Relaxed structures from a DFT study of CHCHCHCHCCHC adsorbed on Rh(111)

They can include metastable forms and reference structures, such as a clean host or a free molecule. Learned potentials proposed many of the starting structures, and made any amorphous part.

A slab (C7H5Rh64), relaxed in rev-vdW-DF2 with the first 32 atoms held:
76
Lattice="10.7803 0 0 -5.3901 9.336 0 0 0 22.5" pbc="T T F"
Rh 0 1.556 6
Rh 2.695 1.556 6
Rh 5.39 1.556 6
Rh 8.085 1.556 6
Rh -1.347 3.89 6
Rh 1.347 3.89 6
Rh 4.043 3.89 6
Rh 6.738 3.89 6
Rh -2.695 6.224 6
Rh 0 6.224 6
Rh 2.695 6.224 6
Rh 5.39 6.224 6
Rh -4.043 8.558 6
Rh -1.348 8.558 6
Rh 1.348 8.558 6
Rh 4.043 8.558 6
Rh 1.347 0.778 8.2
Rh 4.043 0.778 8.2
Rh 6.738 0.778 8.2
Rh 9.433 0.778 8.2
Rh 0 3.112 8.2
Rh 2.695 3.112 8.2
Rh 5.39 3.112 8.2
Rh 8.085 3.112 8.2
Rh -1.347 5.446 8.2
Rh 1.347 5.446 8.2
Rh 4.043 5.446 8.2
Rh 6.738 5.446 8.2
Rh -2.695 7.78 8.2
Rh 0 7.78 8.2
Rh 2.695 7.78 8.2
Rh 5.39 7.78 8.2
Rh -0.006 0.009 10.36
Rh 2.696 0.019 10.373
Rh 5.392 0.008 10.375
Rh 8.077 0.019 10.372
Rh 1.353 2.341 10.389
Rh 4.031 2.34 10.36
Rh 6.735 2.345 10.35
Rh 9.424 2.337 10.372
Rh 0.028 4.647 10.392
Rh -2.676 4.664 10.353
Rh 2.699 4.668 10.38
Rh 5.382 4.655 10.387
Rh -1.34 7.002 10.356
Rh 1.348 7.004 10.356
Rh 4.033 7 10.375
Rh 6.735 7.005 10.356
Rh -0.05 1.54 12.539
Rh -1.337 3.916 12.528
Rh -2.694 6.239 12.532
Rh -0.021 6.238 12.52
Rh 5.428 6.274 12.521
Rh -1.361 8.525 12.518
Rh 1.35 8.52 12.524
Rh -4.054 8.565 12.521
Rh 4.027 8.584 12.539
Rh 2.645 1.526 12.595
Rh 5.337 1.496 12.564
Rh 6.755 3.984 12.591
Rh 2.703 6.244 12.611
Rh 8.088 1.556 12.681
Rh 1.295 3.878 12.693
Rh 4.084 3.968 12.738
C 6.701 2.44 13.789
C 4.307 2.594 14.207
C 3.196 5.109 14.211
C 3.006 2.098 14.631
C 5.588 2.101 14.641
C 1.979 4.436 14.659
C 1.875 3.012 14.752
H 3.82 5.635 14.953
H 0.986 2.605 15.241
H 1.236 5.023 15.213
H 2.963 1.199 15.263
H 5.677 1.379 15.462

A slab (C7H5Rh64), relaxed in rev-vdW-DF2 with the first 32 atoms held:
76
Lattice="10.7803 0 0 -5.3901 9.336 0 0 0 22.5" pbc="T T F"
Rh 0 1.556 6
Rh 2.695 1.556 6
Rh 5.39 1.556 6
Rh 8.085 1.556 6
Rh -1.347 3.89 6
Rh 1.347 3.89 6
Rh 4.043 3.89 6
Rh 6.738 3.89 6
Rh -2.695 6.224 6
Rh 0 6.224 6
Rh 2.695 6.224 6
Rh 5.39 6.224 6
Rh -4.043 8.558 6
Rh -1.348 8.558 6
Rh 1.348 8.558 6
Rh 4.043 8.558 6
Rh 1.347 0.778 8.2
Rh 4.043 0.778 8.2
Rh 6.738 0.778 8.2
Rh 9.433 0.778 8.2
Rh 0 3.112 8.2
Rh 2.695 3.112 8.2
Rh 5.39 3.112 8.2
Rh 8.085 3.112 8.2
Rh -1.347 5.446 8.2
Rh 1.347 5.446 8.2
Rh 4.043 5.446 8.2
Rh 6.738 5.446 8.2
Rh -2.695 7.78 8.2
Rh 0 7.78 8.2
Rh 2.695 7.78 8.2
Rh 5.39 7.78 8.2
Rh -4.043 7.004 10.347
Rh -1.351 7.015 10.347
Rh 2.696 0 10.365
Rh 5.382 0.018 10.367
Rh 8.088 0.019 10.363
Rh 1.346 2.332 10.362
Rh 4.049 2.339 10.382
Rh 9.418 2.337 10.373
Rh 6.73 2.356 10.358
Rh -0.009 4.668 10.355
Rh 2.715 4.652 10.387
Rh 5.383 4.662 10.389
Rh 8.052 4.665 10.4
Rh 1.349 7.004 10.35
Rh 4.042 6.997 10.372
Rh 5.391 9.327 10.365
Rh 2.65 1.545 12.527
Rh -0.01 1.558 12.532
Rh -1.319 3.901 12.539
Rh 1.312 3.893 12.527
Rh 0.008 6.23 12.528
Rh 2.65 6.237 12.522
Rh 1.347 8.53 12.509
Rh -1.317 8.573 12.517
Rh 4 8.585 12.52
Rh 5.373 1.513 12.582
Rh 8.101 1.558 12.576
Rh -2.593 6.201 12.573
Rh 5.317 6.267 12.577
Rh -4.038 8.625 12.638
Rh 3.946 3.868 12.721
Rh 6.761 3.945 12.825
C -3.882 7.033 13.758
C 6.68 2.362 14.067
C 5.738 4.98 14.273
H 7.602 1.928 14.564
C 5.42 1.991 14.655
C 4.516 4.354 14.742
C 6.037 6.333 14.653
C 4.327 2.943 14.774
H 3.414 2.574 15.249
H 5.363 1.1 15.292
H 3.788 4.981 15.271
H 5.482 6.842 15.453
